Relaxed structures: P63/mmc V2GaC(0001) on P-4m2 AlInP2(100) [zincblende (110)]

16 cells of V2GaC(0001) on 5 of AlInP2(100), with [11-20] along [001]; the film is strained by −0.9% and −2.3% in the plane and +1.2% along its normal. The learned potential PET-MAD placed the film on the substrate, for up to three pairs of terminations. DFT then relaxed up to 6 Å on each side of the interface, with the rest of the substrate held and the rest of the film rigid, and the same atoms of each slab alone.

The interface (25 Al, 32 C, 32 Ga, 25 In, 50 P and 64 V atoms), relaxed in r2SCAN+rVV10:
228
Lattice="0 5.688 0 -19.9981 0 0 0 0 44.8" pbc="T T F"
P -18.003 3.938 6.843
P -14.004 3.938 6.843
P -10.004 3.938 6.843
P -6.004 3.938 6.843
P -2.005 3.938 6.843
In -16.004 5.266 7.425
In -12.005 5.266 7.425
In -8.005 5.266 7.425
In -4.005 5.266 7.425
In -0.006 5.266 7.425
Al -17.997 2.82 8.931
Al -13.998 2.82 8.931
Al -9.998 2.82 8.931
Al -5.999 2.82 8.931
Al -1.999 2.82 8.931
P -15.999 1.528 8.98
P -11.999 1.528 8.98
P -8 1.528 8.98
P -4 1.528 8.98
P 0 1.528 8.98
P -17.997 4.105 10.974
P -13.997 4.105 10.974
P -9.998 4.105 10.974
P -5.998 4.105 10.974
P -1.998 4.105 10.974
In -19.996 5.67 11.021
In -15.996 5.67 11.021
In -11.996 5.67 11.021
In -7.997 5.67 11.021
In -3.997 5.67 11.021
P -15.998 1.55 12.989
P -11.999 1.55 12.989
P -7.999 1.55 12.989
P -4 1.55 12.989
P 0 1.55 12.989
Al -17.998 2.844 12.989
Al -13.999 2.844 12.989
Al -9.999 2.844 12.989
Al -5.999 2.844 12.989
Al -2 2.844 12.989
In -15.998 0 14.989
In -11.999 0 14.989
In -7.999 0 14.989
In -4 0 14.989
In 0 0 14.989
P -17.998 4.138 14.989
P -13.999 4.138 14.989
P -9.999 4.138 14.989
P -5.999 4.138 14.989
P -2 4.138 14.989
P -15.998 1.55 16.989
P -11.999 1.55 16.989
P -7.999 1.55 16.989
P -4 1.55 16.989
P 0 1.55 16.989
Al -17.998 2.844 16.989
Al -13.999 2.844 16.989
Al -9.999 2.844 16.989
Al -5.999 2.844 16.989
Al -2 2.844 16.989
In -15.998 0 18.988
In -11.999 0 18.988
In -7.999 0 18.988
In -4 0 18.988
In 0 0 18.988
P -17.998 4.138 18.988
P -13.999 4.138 18.988
P -9.999 4.138 18.988
P -5.999 4.138 18.988
P -2 4.138 18.988
P -3.967 1.607 20.926
Al -10.045 2.796 20.935
Al -6.014 2.772 20.911
Al -1.929 2.825 20.946
P -19.964 1.512 21.047
P -12.028 1.517 21.018
P -8.024 1.529 21.001
Al -14.009 2.843 20.993
Al -18.002 2.866 21.018
P -16.012 1.54 21.061
P -5.977 4.056 22.829
In -4.034 5.67 22.788
P -10.012 4.086 22.88
P -2.018 4.165 22.865
In -7.98 5.587 22.918
P -18.05 4.164 23.049
P -13.968 4.191 22.961
In -16.01 0.015 23.137
In -11.943 0.044 23.105
In -0.068 0.084 23.188
Al -13.814 3.095 25.021
Al -17.863 3.005 25.109
Al -9.804 3.27 25.069
Al -2.387 3.468 25.059
Al -5.495 3.92 25.113
P -11.941 1.47 25.248
P -4.313 0.367 25.298
P -15.701 1.442 25.275
P -0.281 1.491 25.332
P -8.036 0.246 25.403
V -6.219 0.111 27.048
V -11.313 0.129 27.139
V -1.178 0.087 27.131
V -13.771 1.524 27.088
V -11.26 2.919 27.146
V -16.217 2.965 27.134
V -8.723 4.391 27.143
V -3.727 4.417 27.106
V -16.238 0.086 27.15
V -18.756 1.544 27.182
V -8.72 1.58 27.157
V -3.777 1.566 27.154
V -1.189 2.96 27.165
V -18.702 4.427 27.227
V -6.249 2.958 27.286
V -13.756 4.401 27.254
C -9.595 0.133 28.208
C -17.061 1.532 28.249
C -2.061 1.529 28.206
C -19.585 0.139 28.307
C -14.605 0.137 28.282
C -4.564 0.137 28.283
C -12.091 1.521 28.294
C -7.092 1.511 28.284
C -19.544 2.971 28.282
C -14.573 2.954 28.28
C -9.604 2.976 28.287
C -4.578 2.991 28.279
C -17.076 4.36 28.293
C -12.085 4.372 28.256
C -7.074 4.401 28.273
C -2.079 4.372 28.264
V -17.907 0.121 29.402
V -12.927 0.116 29.402
V -7.924 0.116 29.382
V -2.885 0.131 29.375
V -15.412 1.545 29.403
V -10.406 1.528 29.391
V -5.418 1.537 29.399
V -0.415 1.551 29.406
V -17.889 2.945 29.407
V -12.912 2.947 29.397
V -7.939 2.974 29.413
V -2.907 2.962 29.372
V -15.428 4.379 29.41
V -10.423 4.397 29.371
V -5.404 4.413 29.398
V -0.426 4.385 29.4
Ga -16.25 0.119 31.508
Ga -11.257 0.118 31.501
Ga -6.263 0.124 31.505
Ga -1.255 0.118 31.506
Ga -18.754 1.533 31.509
Ga -13.755 1.535 31.51
Ga -8.757 1.538 31.504
Ga -3.751 1.534 31.496
Ga -16.251 2.962 31.516
Ga -11.25 2.965 31.499
Ga -6.258 2.97 31.498
Ga -1.264 2.966 31.506
Ga -18.753 4.381 31.503
Ga -13.755 4.377 31.504
Ga -8.766 4.388 31.505
Ga -3.747 4.386 31.498
V -17.912 0.118 33.605
V -12.913 0.118 33.605
V -7.913 0.118 33.605
V -2.914 0.118 33.605
V -15.412 1.54 33.605
V -10.413 1.54 33.605
V -5.413 1.54 33.605
V -0.414 1.54 33.605
V -17.912 2.962 33.605
V -12.913 2.962 33.605
V -7.913 2.962 33.605
V -2.914 2.962 33.605
V -15.412 4.384 33.605
V -10.413 4.384 33.605
V -5.413 4.384 33.605
V -0.414 4.384 33.605
C -19.576 0.118 34.73
C -14.577 0.118 34.73
C -9.577 0.118 34.73
C -4.578 0.118 34.73
C -17.077 1.54 34.73
C -12.077 1.54 34.73
C -7.077 1.54 34.73
C -2.078 1.54 34.73
C -19.576 2.962 34.73
C -14.577 2.962 34.73
C -9.577 2.962 34.73
C -4.578 2.962 34.73
C -17.077 4.384 34.73
C -12.077 4.384 34.73
C -7.077 4.384 34.73
C -2.078 4.384 34.73
V -16.239 0.118 35.849
V -11.239 0.118 35.849
V -6.24 0.118 35.849
V -1.24 0.118 35.849
V -18.738 1.54 35.849
V -13.739 1.54 35.849
V -8.739 1.54 35.849
V -3.74 1.54 35.849
V -16.239 2.962 35.849
V -11.239 2.962 35.849
V -6.24 2.962 35.849
V -1.24 2.962 35.849
V -18.738 4.384 35.849
V -13.739 4.384 35.849
V -8.739 4.384 35.849
V -3.74 4.384 35.849
Ga -17.9 0.121 37.958
Ga -12.9 0.121 37.958
Ga -7.901 0.121 37.958
Ga -2.901 0.121 37.958
Ga -15.4 1.543 37.958
Ga -10.401 1.543 37.958
Ga -5.401 1.543 37.958
Ga -0.402 1.543 37.958
Ga -17.9 2.965 37.958
Ga -12.9 2.965 37.958
Ga -7.901 2.965 37.958
Ga -2.901 2.965 37.958
Ga -15.4 4.387 37.958
Ga -10.401 4.387 37.958
Ga -5.401 4.387 37.958
Ga -0.402 4.387 37.958

The strained slab of P63/mmc V2GaC(0001) alone (32 C, 32 Ga and 64 V atoms), relaxed in r2SCAN+rVV10:
128
Lattice="0 5.688 0 -19.9981 0 0 0 0 24" pbc="T T F"
V -16.245 0.101 6.63
V -11.245 0.101 6.63
V -6.246 0.101 6.63
V -1.246 0.101 6.63
V -18.744 1.523 6.63
V -13.745 1.523 6.63
V -8.745 1.523 6.63
V -3.746 1.523 6.63
V -16.245 2.945 6.63
V -11.245 2.945 6.63
V -6.246 2.945 6.63
V -1.246 2.945 6.63
V -18.745 4.367 6.63
V -13.745 4.367 6.63
V -8.745 4.367 6.63
V -3.746 4.367 6.63
C -19.581 0.101 7.68
C -14.582 0.101 7.68
C -9.582 0.101 7.68
C -4.583 0.101 7.68
C -17.082 1.523 7.68
C -12.082 1.523 7.68
C -7.083 1.523 7.68
C -2.083 1.523 7.68
C -19.581 2.945 7.68
C -14.582 2.945 7.68
C -9.582 2.945 7.68
C -4.583 2.945 7.68
C -17.082 4.367 7.68
C -12.082 4.367 7.68
C -7.083 4.367 7.68
C -2.083 4.367 7.68
V -17.916 0.101 8.825
V -12.917 0.101 8.825
V -7.917 0.101 8.825
V -2.918 0.101 8.825
V -15.416 1.523 8.825
V -10.417 1.523 8.825
V -5.418 1.523 8.825
V -0.418 1.523 8.825
V -17.916 2.945 8.825
V -12.917 2.945 8.825
V -7.917 2.945 8.825
V -2.918 2.945 8.825
V -15.417 4.367 8.825
V -10.417 4.367 8.825
V -5.418 4.367 8.825
V -0.418 4.367 8.825
Ga -16.26 0.101 10.941
Ga -11.26 0.101 10.941
Ga -6.261 0.101 10.941
Ga -1.261 0.101 10.941
Ga -18.759 1.523 10.941
Ga -13.76 1.523 10.941
Ga -8.76 1.523 10.941
Ga -3.761 1.523 10.941
Ga -16.26 2.945 10.941
Ga -11.26 2.945 10.941
Ga -6.261 2.945 10.941
Ga -1.261 2.945 10.941
Ga -18.759 4.367 10.941
Ga -13.76 4.367 10.941
Ga -8.76 4.367 10.941
Ga -3.761 4.367 10.941
V -17.918 0.102 13.037
V -12.919 0.102 13.037
V -7.919 0.102 13.037
V -2.92 0.102 13.037
V -15.418 1.524 13.037
V -10.419 1.524 13.037
V -5.42 1.524 13.037
V -0.42 1.524 13.037
V -17.918 2.946 13.037
V -12.919 2.946 13.037
V -7.919 2.946 13.037
V -2.92 2.946 13.037
V -15.418 4.367 13.037
V -10.419 4.367 13.037
V -5.42 4.367 13.037
V -0.42 4.367 13.037
C -19.582 0.101 14.162
C -14.583 0.101 14.162
C -9.583 0.101 14.162
C -4.584 0.101 14.162
C -17.083 1.523 14.162
C -12.083 1.523 14.162
C -7.084 1.523 14.162
C -2.084 1.523 14.162
C -19.582 2.945 14.162
C -14.583 2.945 14.162
C -9.583 2.945 14.162
C -4.584 2.945 14.162
C -17.083 4.367 14.162
C -12.083 4.367 14.162
C -7.084 4.367 14.162
C -2.084 4.367 14.162
V -16.245 0.101 15.28
V -11.245 0.101 15.28
V -6.246 0.101 15.28
V -1.246 0.101 15.28
V -18.744 1.523 15.28
V -13.745 1.523 15.28
V -8.745 1.523 15.28
V -3.746 1.523 15.28
V -16.245 2.945 15.28
V -11.245 2.945 15.28
V -6.246 2.945 15.28
V -1.246 2.945 15.28
V -18.744 4.367 15.28
V -13.745 4.367 15.28
V -8.745 4.367 15.28
V -3.746 4.367 15.28
Ga -17.906 0.105 17.389
Ga -12.907 0.105 17.389
Ga -7.907 0.105 17.389
Ga -2.908 0.105 17.389
Ga -15.406 1.527 17.389
Ga -10.407 1.527 17.389
Ga -5.407 1.527 17.389
Ga -0.408 1.527 17.389
Ga -17.906 2.949 17.389
Ga -12.907 2.949 17.389
Ga -7.907 2.949 17.389
Ga -2.908 2.949 17.389
Ga -15.406 4.371 17.389
Ga -10.407 4.371 17.389
Ga -5.407 4.371 17.389
Ga -0.408 4.371 17.389

The interface (25 Al, 32 C, 32 Ga, 25 In, 50 P and 64 V atoms), relaxed in r2SCAN+rVV10:
228
Lattice="0 5.688 0 -19.9981 0 0 0 0 44.8" pbc="T T F"
P -16.001 1.447 6.758
P -12.002 1.447 6.758
P -8.002 1.447 6.758
P -4.002 1.447 6.758
P -0.003 1.447 6.758
Al -18 2.474 7.432
Al -14.001 2.474 7.432
Al -10.001 2.474 7.432
Al -6.002 2.474 7.432
Al -2.002 2.474 7.432
In -15.997 0.021 8.883
In -11.997 0.021 8.883
In -7.998 0.021 8.883
In -3.998 0.021 8.883
In 0.002 0.021 8.883
P -17.998 4.163 9.05
P -13.998 4.163 9.05
P -9.999 4.163 9.05
P -5.999 4.163 9.05
P -2 4.163 9.05
P -15.997 1.526 10.97
P -11.998 1.526 10.97
P -7.998 1.526 10.97
P -3.999 1.526 10.97
P 0.001 1.526 10.97
Al -17.997 2.829 11.027
Al -13.997 2.829 11.027
Al -9.998 2.829 11.027
Al -5.998 2.829 11.027
Al -1.998 2.829 11.027
In -15.998 0 12.999
In -11.999 0 12.999
In -7.999 0 12.999
In -4 0 12.999
In 0 0 12.999
P -17.998 4.138 12.999
P -13.999 4.138 12.999
P -9.999 4.138 12.999
P -5.999 4.138 12.999
P -2 4.138 12.999
P -15.998 1.55 14.999
P -11.999 1.55 14.999
P -7.999 1.55 14.999
P -4 1.55 14.999
P 0 1.55 14.999
Al -17.998 2.844 14.999
Al -13.999 2.844 14.999
Al -9.999 2.844 14.999
Al -5.999 2.844 14.999
Al -2 2.844 14.999
In -15.998 0 16.998
In -11.999 0 16.998
In -7.999 0 16.998
In -4 0 16.998
In 0 0 16.998
P -17.998 4.138 16.998
P -13.999 4.138 16.998
P -9.999 4.138 16.998
P -5.999 4.138 16.998
P -2 4.138 16.998
P -15.998 1.55 18.998
P -11.999 1.55 18.998
P -7.999 1.55 18.998
P -4 1.55 18.998
P 0 1.55 18.998
Al -17.998 2.844 18.998
Al -13.999 2.844 18.998
Al -9.999 2.844 18.998
Al -5.999 2.844 18.998
Al -2 2.844 18.998
In -11.995 5.588 20.919
In -7.996 5.587 20.887
In -19.981 0.028 21.013
In -3.953 0.039 21.014
P -17.998 4.13 21.034
P -14.014 4.094 21.028
P -5.944 4.187 20.965
P -1.959 4.159 21.049
In -15.982 5.658 20.967
P -9.987 4.062 21.074
P -12.021 1.514 22.826
P -7.891 1.492 22.784
P -4.032 1.776 22.858
P -15.954 1.524 22.953
Al -9.941 2.611 23.038
Al -17.967 2.806 23.037
Al -6.114 2.997 23.002
P -0.003 1.541 23.056
Al -13.954 2.854 23.092
Al -1.996 2.943 23.136
In -19.645 0.035 25.049
In -16.04 0.153 25.022
In -11.934 0.404 25.026
In -7.142 0.757 25.033
In -3.962 0.747 25.085
P -17.713 3.727 25.247
P -13.766 3.763 25.323
P -6.842 3.78 25.319
P -9.868 2.623 25.445
P -2.181 3.822 25.393
V -8.02 2.481 27.119
V -15.489 3.909 27.129
V -10.458 1.045 27.206
V -17.993 2.448 27.207
V -2.95 2.447 27.249
V -13.041 2.476 27.216
V -5.483 3.833 27.235
V -10.493 3.914 27.241
V -0.509 3.885 27.21
V -13.012 5.234 27.237
V -17.962 5.298 27.215
V -5.447 1.031 27.288
V -7.967 5.223 27.25
V -2.952 5.278 27.256
V -15.464 1.059 27.387
V -0.471 1.093 27.358
C -8.807 1.016 28.297
C -6.328 2.445 28.32
C -16.339 2.49 28.328
C -11.329 2.467 28.294
C -8.84 3.849 28.338
C -18.809 3.878 28.322
C -3.794 3.862 28.343
C -11.348 5.323 28.349
C -6.312 5.268 28.319
C -1.301 5.303 28.347
C -18.809 1.023 28.36
C -13.799 1.024 28.355
C -3.804 1.013 28.381
C -1.329 2.497 28.39
C -13.844 3.86 28.381
C -16.319 5.304 28.357
V -7.165 1.029 29.436
V -17.172 1.045 29.485
V -12.151 1.048 29.452
V -2.161 1.034 29.491
V -9.651 2.436 29.454
V -19.639 2.475 29.475
V -14.667 2.464 29.491
V -4.643 2.451 29.478
V -7.161 3.849 29.463
V -17.147 3.882 29.465
V -12.149 3.873 29.471
V -2.142 3.891 29.494
V -19.634 5.287 29.474
V -14.661 5.292 29.487
V -9.663 5.298 29.459
V -4.652 5.272 29.472
Ga -15.497 1.029 31.584
Ga -10.494 1.027 31.576
Ga -5.506 1.025 31.574
Ga -0.484 1.031 31.583
Ga -8.001 2.443 31.574
Ga -17.988 2.465 31.586
Ga -12.992 2.457 31.581
Ga -2.996 2.455 31.59
Ga -15.498 3.875 31.59
Ga -10.485 3.871 31.571
Ga -5.501 3.865 31.581
Ga -0.487 3.874 31.589
Ga -17.992 5.3 31.587
Ga -12.986 5.301 31.578
Ga -8.002 5.296 31.567
Ga -3.005 5.306 31.592
V -17.152 1.03 33.682
V -12.153 1.03 33.682
V -7.153 1.03 33.682
V -2.154 1.03 33.682
V -19.652 2.452 33.682
V -14.653 2.452 33.682
V -9.653 2.452 33.682
V -4.654 2.452 33.682
V -17.152 3.874 33.682
V -12.153 3.874 33.682
V -7.153 3.874 33.682
V -2.154 3.874 33.682
V -19.652 5.296 33.682
V -14.653 5.296 33.682
V -9.653 5.296 33.682
V -4.654 5.296 33.682
C -18.817 1.03 34.807
C -13.817 1.03 34.807
C -8.818 1.03 34.807
C -3.818 1.03 34.807
C -16.317 2.452 34.807
C -11.317 2.452 34.807
C -6.318 2.452 34.807
C -1.318 2.452 34.807
C -18.817 3.874 34.807
C -13.817 3.874 34.807
C -8.818 3.874 34.807
C -3.818 3.874 34.807
C -16.317 5.296 34.807
C -11.317 5.296 34.807
C -6.318 5.296 34.807
C -1.318 5.296 34.807
V -15.479 1.03 35.925
V -10.479 1.03 35.925
V -5.48 1.03 35.925
V -0.48 1.03 35.925
V -17.979 2.452 35.925
V -12.979 2.452 35.925
V -7.98 2.452 35.925
V -2.98 2.452 35.925
V -15.479 3.874 35.925
V -10.479 3.874 35.925
V -5.48 3.874 35.925
V -0.48 3.874 35.925
V -17.979 5.296 35.925
V -12.979 5.296 35.925
V -7.98 5.296 35.925
V -2.98 5.296 35.925
Ga -17.14 1.034 38.034
Ga -12.141 1.034 38.034
Ga -7.141 1.034 38.034
Ga -2.142 1.034 38.034
Ga -19.64 2.456 38.034
Ga -14.641 2.456 38.034
Ga -9.641 2.456 38.034
Ga -4.641 2.456 38.034
Ga -17.14 3.878 38.034
Ga -12.141 3.878 38.034
Ga -7.141 3.878 38.034
Ga -2.142 3.878 38.034
Ga -19.64 5.3 38.034
Ga -14.641 5.3 38.034
Ga -9.641 5.3 38.034
Ga -4.641 5.3 38.034
